Relaxed structures from a DFT study of ZrCp(NMe2)3 adsorbed on 4H-SiC(0001), with one OH on each top Si atom

They can include metastable forms and reference structures, such as a clean host or a free molecule. Learned potentials proposed many of the starting structures, and made any amorphous part.

A slab (C59H47N3O12Si48Zr), relaxed in r2SCAN+rVV10 with the first 36 atoms held:
170
Lattice="10.6518 0 0 -5.3259 9.2248 0 0 0 35" pbc="T T F"
H 0 0 5
H 5.326 0 5
H 2.663 1.538 5
H 7.989 1.538 5
H 0 3.075 5
H 5.326 3.075 5
H -2.663 4.613 5
H 2.663 4.613 5
H 0 6.15 5
H 5.326 6.15 5
H -2.663 7.688 5
H 2.663 7.688 5
C 0 0 6.098
C 5.326 0 6.098
C 2.663 1.537 6.098
C 7.989 1.537 6.098
C 0 3.075 6.098
C 5.326 3.075 6.098
C -2.663 4.612 6.098
C 2.663 4.612 6.098
C 0 6.15 6.098
C 5.326 6.15 6.098
C -2.663 7.687 6.098
C 2.663 7.687 6.098
Si 3.551 0 6.729
Si 8.877 0 6.729
Si 0.888 1.537 6.729
Si 6.213 1.537 6.729
Si -1.775 3.075 6.729
Si 3.551 3.075 6.729
Si 0.888 4.612 6.729
Si 6.213 4.612 6.729
Si -1.775 6.15 6.729
Si 3.551 6.15 6.729
Si -4.438 7.687 6.729
Si 0.888 7.687 6.729
C 3.552 0.001 8.617
C 8.877 0 8.617
C 0.888 1.536 8.617
C 6.214 1.536 8.617
C -1.774 3.075 8.617
C 3.551 3.076 8.617
C 0.889 4.611 8.617
C 6.214 4.611 8.617
C -1.774 6.151 8.617
C 3.551 6.15 8.617
C -4.438 7.686 8.616
C 0.888 7.686 8.617
Si 2.663 1.539 9.246
Si 7.99 1.538 9.246
Si 0.001 3.073 9.246
Si 5.327 3.073 9.245
Si -2.662 4.613 9.245
Si 2.664 4.614 9.247
Si 0.001 6.147 9.246
Si 5.327 6.148 9.246
Si -2.662 7.689 9.244
Si 2.664 7.688 9.247
Si -5.325 9.222 9.246
Si 0.001 9.223 9.246
C 2.663 1.542 11.129
C 7.99 1.541 11.13
C 0.002 3.07 11.13
C 5.328 3.07 11.127
C -2.661 4.616 11.128
C 2.664 4.616 11.131
C 0.002 6.144 11.13
C 5.327 6.146 11.129
C -2.662 7.691 11.126
C 2.664 7.69 11.131
C 0.002 9.22 11.13
C 5.326 9.219 11.128
Si 1.776 0.005 11.761
Si 7.104 0.004 11.766
Si 4.439 1.532 11.762
Si 9.766 1.53 11.764
Si 1.777 3.082 11.767
Si 7.103 3.081 11.763
Si -0.886 4.605 11.764
Si 4.441 4.606 11.764
Si -3.549 6.155 11.761
Si 1.778 6.155 11.769
Si -0.887 7.68 11.761
Si 4.439 7.68 11.765
C -0.882 7.669 13.649
C 1.78 0.014 13.652
C 7.11 0.014 13.66
C 4.444 1.521 13.652
C 9.772 1.519 13.655
C 1.782 3.091 13.662
C 7.109 3.091 13.655
C -0.88 4.594 13.657
C 4.447 4.595 13.652
C -3.542 6.165 13.651
C 1.783 6.165 13.664
C 4.443 7.67 13.657
Si 2.676 1.552 14.26
Si 8.003 1.556 14.263
Si 0.013 3.054 14.267
Si 5.34 3.055 14.262
Si -2.649 4.632 14.263
Si 2.68 4.631 14.274
Si 0.013 6.131 14.264
Si 5.342 6.13 14.26
Si -2.649 7.705 14.259
Si 2.675 7.703 14.279
Si -5.314 9.203 14.264
Si 0.012 9.203 14.256
O 2.769 1.606 15.911
O 8.113 1.645 15.912
O 0.096 2.964 15.919
O 5.453 2.97 15.912
O -2.544 4.712 15.913
O 2.859 4.675 15.908
O 0.097 6.065 15.912
O 5.459 6.062 15.908
O -2.561 7.783 15.912
O 2.81 7.754 15.925
O -5.216 9.127 15.916
O 0.109 9.124 15.896
H 1.961 1.954 16.32
H 7.319 2.028 16.32
H -0.697 2.545 16.295
H 4.652 2.608 16.325
H 7.313 5.082 16.329
H -0.704 5.686 16.304
H 4.655 5.709 16.322
H -3.368 8.155 16.305
H 4.648 8.725 16.317
H -0.686 8.764 16.317
H 2.011 8.005 16.418
H 2.14 4.982 16.482
H 6.04 0.959 18.045
H 2.78 3.039 18.009
H 4.324 4.678 18.047
H -1.606 6.972 18.016
H 8.343 0.257 18.07
H -0.81 4.408 18.06
H 1.152 3.225 18.676
C 2.2 3.481 18.83
H 4.038 6.259 18.781
H -0.54 9.176 18.767
C 5.811 0.302 18.894
N 2.398 4.917 18.881
C -0.887 5.065 18.915
C 3.827 5.192 18.881
C -1.304 6.415 18.893
N 1.417 8.419 18.974
C 2.776 8.94 18.996
H 3.51 8.14 19.119
Zr 1.172 6.449 19.62
H 8.249 0.415 19.834
H 5.85 0.923 19.804
H 2.542 2.988 19.756
H 4.313 4.843 19.806
C -1.251 6.907 20.22
C -0.581 4.722 20.254
H -1.497 7.91 20.539
H -0.22 3.764 20.599
C -0.807 5.86 21.061
N 2.174 6.687 21.414
H 2.737 4.671 21.571
H 1.642 8.703 21.657
H -0.656 5.922 22.129
C 2.622 5.558 22.198
C 1.999 7.857 22.247
H 3.593 5.762 22.674
H 2.946 8.152 22.724
H 1.915 5.31 23.009
H 1.273 7.681 23.06

A slab (C59H47N3O12Si48Zr), relaxed in r2SCAN+rVV10 with the first 36 atoms held:
170
Lattice="10.6518 0 0 -5.3259 9.2248 0 0 0 35" pbc="T T F"
H 0 0 5
H 5.326 0 5
H 2.663 1.538 5
H 7.989 1.538 5
H 0 3.075 5
H 5.326 3.075 5
H -2.663 4.613 5
H 2.663 4.613 5
H 0 6.15 5
H 5.326 6.15 5
H -2.663 7.688 5
H 2.663 7.688 5
C 0 0 6.098
C 5.326 0 6.098
C 2.663 1.537 6.098
C 7.989 1.537 6.098
C 0 3.075 6.098
C 5.326 3.075 6.098
C -2.663 4.612 6.098
C 2.663 4.612 6.098
C 0 6.15 6.098
C 5.326 6.15 6.098
C -2.663 7.687 6.098
C 2.663 7.687 6.098
Si 3.551 0 6.729
Si 8.877 0 6.729
Si 0.888 1.537 6.729
Si 6.213 1.537 6.729
Si -1.775 3.075 6.729
Si 3.551 3.075 6.729
Si 0.888 4.612 6.729
Si 6.213 4.612 6.729
Si -1.775 6.15 6.729
Si 3.551 6.15 6.729
Si -4.438 7.687 6.729
Si 0.888 7.687 6.729
C 3.551 0.001 8.617
C 8.877 0.001 8.617
C 0.887 1.537 8.617
C 6.214 1.536 8.617
C -1.775 3.076 8.617
C 3.551 3.076 8.616
C 0.888 4.611 8.617
C 6.214 4.611 8.617
C -1.775 6.151 8.617
C 3.551 6.151 8.617
C -4.438 7.686 8.617
C 0.888 7.686 8.617
Si 2.663 1.539 9.246
Si 7.99 1.539 9.246
Si 0 3.074 9.247
Si 5.326 3.073 9.245
Si -2.662 4.614 9.247
Si 2.663 4.614 9.246
Si 0 6.148 9.247
Si 5.327 6.148 9.246
Si -2.662 7.689 9.247
Si 2.664 7.689 9.246
Si -5.326 9.223 9.246
Si 0 9.222 9.246
C 2.663 1.542 11.129
C 7.99 1.542 11.13
C 0 3.071 11.131
C 5.326 3.07 11.126
C -2.661 4.617 11.13
C 2.663 4.616 11.129
C 0 6.145 11.131
C 5.327 6.146 11.129
C -2.662 7.692 11.13
C 2.664 7.691 11.128
C 0 9.219 11.129
C 5.327 9.221 11.13
Si 1.776 0.006 11.764
Si 7.101 0.005 11.762
Si -0.886 1.532 11.766
Si 4.438 1.531 11.761
Si 1.775 3.081 11.766
Si 7.101 3.082 11.761
Si -0.886 4.606 11.769
Si 4.439 4.606 11.761
Si -3.55 6.156 11.765
Si 1.777 6.156 11.764
Si -0.887 7.68 11.767
Si 4.439 7.681 11.764
C 7.105 3.092 13.649
C 1.782 0.017 13.656
C 7.106 0.015 13.653
C -0.88 1.522 13.66
C 4.442 1.522 13.652
C 1.779 3.092 13.658
C -0.882 4.596 13.665
C 4.446 4.596 13.652
C -3.544 6.167 13.658
C 1.782 6.166 13.653
C -0.882 7.67 13.662
C 4.444 7.67 13.655
Si 2.674 1.558 14.263
Si 8 1.558 14.255
Si 0.011 3.058 14.279
Si 5.338 3.056 14.259
Si -2.652 4.63 14.266
Si 2.678 4.632 14.262
Si 0.015 6.13 14.275
Si 5.338 6.13 14.264
Si -2.651 7.707 14.267
Si 2.675 7.706 14.263
Si -5.313 9.205 14.263
Si 0.012 9.209 14.261
O 2.772 1.634 15.915
O 8.099 1.637 15.896
O 0.143 3.003 15.925
O 5.423 2.976 15.911
O -2.568 4.694 15.914
O 2.793 4.701 15.91
O 0.191 6.087 15.91
O 5.441 6.05 15.914
O -2.567 7.795 15.919
O 2.787 7.791 15.913
O -5.204 9.116 15.913
O 0.105 9.153 15.912
H 1.983 2.034 16.316
H 7.305 1.997 16.318
H 4.617 2.601 16.302
H 1.992 5.061 16.323
H 7.285 5.079 16.308
H 4.646 5.678 16.328
H -3.359 8.213 16.297
H 1.986 8.151 16.325
H 4.655 8.732 16.319
H -0.704 8.803 16.318
H -0.659 2.745 16.411
H -0.53 5.78 16.483
H 8.696 0.556 18.049
H 6.353 3.755 18.014
H 0.045 7.722 18.034
H 0.346 1.295 18.087
H 1.61 6.096 18.06
H -3.534 6.325 18.094
H 7.422 1.571 18.722
H 1.319 4.492 18.739
H -1.575 7.515 18.713
C 8.44 1.217 18.886
C 6.646 4.302 18.9
C 1.112 5.555 18.877
C 7.046 5.657 18.941
N -0.318 5.83 18.885
C -0.524 7.265 18.855
C 0.081 1.8 19.027
N -1.278 2.322 18.993
H 0.811 2.595 19.203
Zr -1.531 4.291 19.632
H 8.442 0.601 19.801
H 0.205 1.068 19.84
H 1.598 5.87 19.813
H -0.177 7.749 19.783
C 6.701 3.793 20.221
C -3.304 5.985 20.284
H 6.466 2.784 20.526
H -2.954 6.942 20.643
C 7.132 4.834 21.076
N -0.518 4.08 21.423
H -0.013 6.114 21.566
H -0.986 2.051 21.682
H 7.28 4.759 22.143
C -0.103 5.228 22.2
C -0.647 2.911 22.264
H 0.313 2.647 22.732
H 0.873 5.057 22.677
H -0.817 5.462 23.008
H -1.368 3.069 23.085

A slab (C59H47N3O12Si48Zr), relaxed in r2SCAN+rVV10 with the first 36 atoms held:
170
Lattice="10.6518 0 0 -5.3259 9.2248 0 0 0 35" pbc="T T F"
H 0 0 5
H 5.326 0 5
H 2.663 1.538 5
H 7.989 1.538 5
H 0 3.075 5
H 5.326 3.075 5
H -2.663 4.613 5
H 2.663 4.613 5
H 0 6.15 5
H 5.326 6.15 5
H -2.663 7.688 5
H 2.663 7.688 5
C 0 0 6.098
C 5.326 0 6.098
C 2.663 1.537 6.098
C 7.989 1.537 6.098
C 0 3.075 6.098
C 5.326 3.075 6.098
C -2.663 4.612 6.098
C 2.663 4.612 6.098
C 0 6.15 6.098
C 5.326 6.15 6.098
C -2.663 7.687 6.098
C 2.663 7.687 6.098
Si 3.551 0 6.729
Si 8.877 0 6.729
Si 0.888 1.537 6.729
Si 6.213 1.537 6.729
Si -1.775 3.075 6.729
Si 3.551 3.075 6.729
Si 0.888 4.612 6.729
Si 6.213 4.612 6.729
Si -1.775 6.15 6.729
Si 3.551 6.15 6.729
Si -4.438 7.687 6.729
Si 0.888 7.687 6.729
C 3.551 0.001 8.617
C 8.877 0.001 8.617
C 0.888 1.536 8.617
C 6.214 1.536 8.617
C -1.775 3.076 8.617
C 3.551 3.076 8.617
C 0.888 4.611 8.617
C 6.214 4.611 8.617
C -1.775 6.151 8.617
C 3.551 6.151 8.617
C -4.438 7.686 8.617
C 0.887 7.686 8.617
Si 2.663 1.539 9.247
Si 7.989 1.539 9.246
Si 0 3.073 9.246
Si 5.326 3.073 9.246
Si -2.663 4.614 9.246
Si 2.663 4.614 9.246
Si 0 6.148 9.246
Si 5.327 6.148 9.246
Si -2.663 7.689 9.246
Si 2.663 7.689 9.245
Si -5.325 9.223 9.245
Si 0 9.223 9.247
C 2.664 1.542 11.131
C 7.989 1.542 11.13
C 0 3.07 11.129
C 5.326 3.07 11.129
C -2.663 4.617 11.129
C 2.662 4.616 11.128
C 0 6.145 11.13
C 5.327 6.145 11.129
C -2.663 7.691 11.13
C 2.662 7.692 11.127
C 0 9.22 11.13
C 5.327 9.22 11.127
Si 1.777 0.006 11.764
Si 7.101 0.006 11.764
Si 4.439 1.531 11.767
Si 9.765 1.53 11.762
Si 1.775 3.081 11.765
Si 7.101 3.083 11.765
Si -0.889 4.605 11.765
Si 4.437 4.604 11.762
Si -3.549 6.155 11.765
Si 1.776 6.157 11.763
Si -0.888 7.681 11.765
Si 4.438 7.682 11.76
C 4.442 7.671 13.648
C 1.783 0.016 13.656
C 7.106 0.018 13.657
C 4.444 1.521 13.66
C 9.77 1.518 13.652
C 1.78 3.092 13.659
C 7.106 3.095 13.658
C -0.884 4.594 13.656
C 4.441 4.593 13.652
C -3.544 6.166 13.659
C 1.782 6.168 13.654
C -0.882 7.67 13.657
Si 2.675 1.557 14.268
Si 8 1.56 14.261
Si 0.01 3.052 14.264
Si 5.338 3.057 14.269
Si -2.652 4.632 14.276
Si 2.674 4.633 14.265
Si 0.013 6.129 14.258
Si 5.335 6.13 14.252
Si -2.65 7.705 14.269
Si 2.676 7.708 14.263
Si -5.313 9.202 14.26
Si 0.013 9.205 14.268
O 2.776 1.632 15.917
O 8.123 1.638 15.904
O 0.099 2.96 15.916
O 5.448 2.99 15.916
O -2.517 4.694 15.923
O 2.776 4.712 15.915
O 0.112 6.041 15.906
O 5.421 6.06 15.895
O -2.543 7.778 15.919
O 2.786 7.781 15.913
O -5.206 9.113 15.908
O 0.116 9.125 15.917
H 1.972 1.989 16.326
H -0.701 2.565 16.304
H 4.655 2.629 16.341
H 1.994 5.113 16.326
H -0.682 5.642 16.297
H 4.614 5.699 16.297
H -3.352 8.12 16.334
H 1.99 8.144 16.334
H 4.656 8.723 16.314
H -0.685 8.764 16.327
H 7.378 2.063 16.357
H 7.352 4.997 16.413
H 9.167 0.755 17.925
H 0.028 4.234 18
H 5.765 7.03 18.041
H 4.664 4.823 18.095
H -1.305 6.564 18.166
H 6.751 0.867 18.288
H -0.417 1.975 18.625
C 9.357 1.359 18.82
C -0.304 4.715 18.91
H -3.382 7.278 18.936
C 5.186 4.673 19.05
C -1.003 5.941 18.996
C 6.307 6.768 18.959
N 6.478 5.335 19.087
N 8.201 2.166 19.156
H 5.289 3.593 19.182
C 7.035 1.301 19.259
H 9.608 0.659 19.634
H 6.171 1.84 19.655
Zr 8.011 4.134 19.829
H 4.52 5.038 19.848
H 5.728 7.178 19.802
H 7.226 0.46 19.944
C -0.138 4.216 20.226
C -1.268 6.199 20.362
H 0.346 3.29 20.498
H -1.802 7.05 20.758
C -0.729 5.135 21.123
N 7.136 3.713 21.657
H 6.047 5.501 21.786
H 8.163 1.901 21.911
H -0.773 5.037 22.198
C 6.392 4.686 22.425
C 7.597 2.629 22.496
H 5.509 4.231 22.899
H 6.752 2.101 22.965
H 6.998 5.124 23.237
H 8.244 2.983 23.316

A slab (C59H47N3O12Si48Zr), relaxed in r2SCAN+rVV10 with the first 36 atoms held:
170
Lattice="10.6518 0 0 -5.3259 9.2248 0 0 0 35" pbc="T T F"
H 0 0 5
H 5.326 0 5
H 2.663 1.538 5
H 7.989 1.538 5
H 0 3.075 5
H 5.326 3.075 5
H -2.663 4.613 5
H 2.663 4.613 5
H 0 6.15 5
H 5.326 6.15 5
H -2.663 7.688 5
H 2.663 7.688 5
C 0 0 6.098
C 5.326 0 6.098
C 2.663 1.537 6.098
C 7.989 1.537 6.098
C 0 3.075 6.098
C 5.326 3.075 6.098
C -2.663 4.612 6.098
C 2.663 4.612 6.098
C 0 6.15 6.098
C 5.326 6.15 6.098
C -2.663 7.687 6.098
C 2.663 7.687 6.098
Si 3.551 0 6.729
Si 8.877 0 6.729
Si 0.888 1.537 6.729
Si 6.213 1.537 6.729
Si -1.775 3.075 6.729
Si 3.551 3.075 6.729
Si 0.888 4.612 6.729
Si 6.213 4.612 6.729
Si -1.775 6.15 6.729
Si 3.551 6.15 6.729
Si -4.438 7.687 6.729
Si 0.888 7.687 6.729
C 3.551 0.001 8.617
C 8.877 0.001 8.617
C 0.888 1.536 8.617
C 6.214 1.536 8.617
C -1.775 3.076 8.617
C 3.551 3.076 8.617
C 0.888 4.611 8.617
C 6.213 4.612 8.617
C -1.775 6.151 8.617
C 3.551 6.151 8.617
C -4.438 7.686 8.617
C 0.888 7.686 8.617
Si 2.663 1.539 9.245
Si 7.989 1.539 9.246
Si 0 3.073 9.246
Si 5.326 3.073 9.246
Si -2.663 4.614 9.246
Si 2.663 4.614 9.246
Si 0.001 6.148 9.245
Si 5.327 6.149 9.247
Si -2.663 7.688 9.247
Si 2.664 7.689 9.247
Si 0.001 9.223 9.245
Si 5.326 9.223 9.247
C 2.663 1.542 11.127
C 7.989 1.542 11.129
C 0 3.07 11.129
C 5.326 3.07 11.128
C -2.663 4.617 11.129
C 2.663 4.617 11.128
C 0.001 6.145 11.128
C 5.327 6.146 11.131
C -2.663 7.691 11.132
C 2.664 7.692 11.13
C 0.001 9.22 11.128
C 5.326 9.22 11.13
Si 1.775 0.007 11.764
Si 7.102 0.006 11.765
Si 4.438 1.53 11.76
Si 9.764 1.531 11.765
Si 1.776 3.081 11.763
Si 7.102 3.081 11.763
Si -0.888 4.607 11.762
Si 4.439 4.607 11.762
Si -3.55 6.155 11.77
Si 1.776 6.157 11.764
Si -0.886 7.681 11.764
Si 4.439 7.681 11.767
C 1.78 0.018 13.654
C 7.107 0.017 13.657
C 4.442 1.519 13.65
C 9.769 1.521 13.658
C 1.781 3.092 13.655
C 7.107 3.09 13.654
C -0.884 4.597 13.651
C 4.444 4.597 13.651
C -3.544 6.165 13.667
C 1.781 6.167 13.655
C -0.88 7.67 13.655
C 4.444 7.671 13.661
Si 5.336 3.055 14.249
Si 2.675 1.557 14.262
Si 8.001 1.556 14.27
Si 0.011 3.058 14.26
Si -2.65 4.627 14.269
Si 2.677 4.633 14.262
Si 0.011 6.128 14.262
Si 5.338 6.13 14.275
Si -2.648 7.709 14.265
Si 2.675 7.707 14.268
Si -5.313 9.207 14.268
Si 0.012 9.206 14.263
O 2.786 1.633 15.912
O 8.104 1.62 15.918
O 0.134 3.004 15.904
O 5.432 2.974 15.896
O -2.499 4.659 15.916
O 2.789 4.715 15.91
O 0.101 6.038 15.913
O 5.425 6.05 15.923
O -2.538 7.809 15.909
O 2.766 7.783 15.918
O -5.196 9.133 15.916
O 0.113 9.133 15.914
H 1.986 1.985 16.333
H 7.306 1.972 16.341
H 4.63 2.6 16.296
H 1.994 5.084 16.325
H -0.65 5.559 16.3
H 4.623 5.677 16.323
H -3.317 8.218 16.318
H 1.973 8.172 16.319
H -0.7 8.798 16.325
H 4.653 8.792 16.34
H -0.686 2.783 16.372
H 7.342 4.827 16.421
H 1.274 3.833 17.95
H -1.071 6.904 17.953
H 6.048 1.957 18.084
H 4.742 3.969 18.061
H -3.741 6.819 18.1
H -0.003 1.786 18.377
H 0.698 5.387 18.568
C 0.813 4.331 18.814
C -3.06 6.811 18.94
C -1.65 6.837 18.862
H 7.559 1.88 18.99
C 6.551 2.305 18.998
C 5.244 4.29 18.984
H 5.251 5.38 18.994
N 6.587 3.756 19.078
N -0.458 3.721 19.15
C -0.268 2.288 19.321
H 1.531 4.249 19.648
H 9.486 1.81 19.719
H 6.012 1.861 19.85
H 4.615 3.947 19.822
Zr -2.272 4.522 19.811
H 0.546 2.079 20.034
C -1.137 6.763 20.181
C -3.42 6.724 20.306
H -0.093 6.749 20.458
H 6.228 6.668 20.701
C -2.231 6.698 21.074
N 8.312 3.577 21.65
H 6.223 3.433 21.765
H -0.26 3.664 21.92
H -2.172 6.629 22.15
C 7.1 3.375 22.413
C -1.171 3.499 22.5
H 7.096 2.39 22.903
H -1.091 2.512 22.979
H 6.983 4.127 23.211
H -1.197 4.246 23.311

The free adsorbate (C11H23N3Zr), relaxed in r2SCAN+rVV10:
38
C11H23N3Zr
Zr -0.281 0.08 -0.051
C -2.745 -0.586 0.102
C -2.634 0.074 -1.146
C -2.322 1.427 -0.9
C -2.233 1.608 0.499
C -2.499 0.363 1.12
H -2.963 -1.633 0.25
H -2.761 -0.374 -2.12
H -2.159 2.184 -1.651
H -1.995 2.529 1.011
H -2.503 0.173 2.183
C 1.394 -2.395 -0.511
N 0.103 -1.808 -0.834
C -0.664 -2.736 -1.633
H 1.276 -3.363 0
H 1.994 -2.579 -1.416
H 1.97 -1.742 0.149
H -0.809 -3.694 -1.109
H -0.155 -2.968 -2.581
H -1.646 -2.334 -1.876
C 0.343 -1.081 2.676
N 0.697 -0.014 1.766
C 1.546 0.967 2.401
H 1.236 -1.615 3.037
H -0.195 -0.713 3.564
H -0.297 -1.819 2.18
H 1.057 1.44 3.267
H 2.476 0.51 2.772
H 1.813 1.752 1.692
C 2.104 1.068 -1.606
N 0.869 1.516 -0.991
C 0.692 2.935 -1.188
H 2.978 1.577 -1.171
H 2.115 1.267 -2.688
H 2.246 -0.007 -1.472
H 1.541 3.502 -0.776
H 0.624 3.196 -2.256
H -0.212 3.292 -0.693
